Relaxed surfaces of TiP4Si2 (R3m)

Miller indices refer to the conventional cell with roughly a = 3.5 Å, c = 38.8 Å. A slab's termination, or an adsorbate's site, needn't be the most stable one. Unless it was free, the lattice is the bulk crystal's, which may come from another functional.

A (0001) slab (4 P, 2 Si and 1 Ti atoms), relaxed in r2SCAN:
7
Lattice="3.5511 0 0 -1.7755 3.0753 0 0 0 23.9682" pbc="T T F"
P 0 0 7.352
Si 1.776 1.025 8.33
P 1.776 1.025 10.574
Ti 0 0 11.984
P 1.776 1.025 13.393
Si 1.776 1.025 15.638
P 0 0 16.616
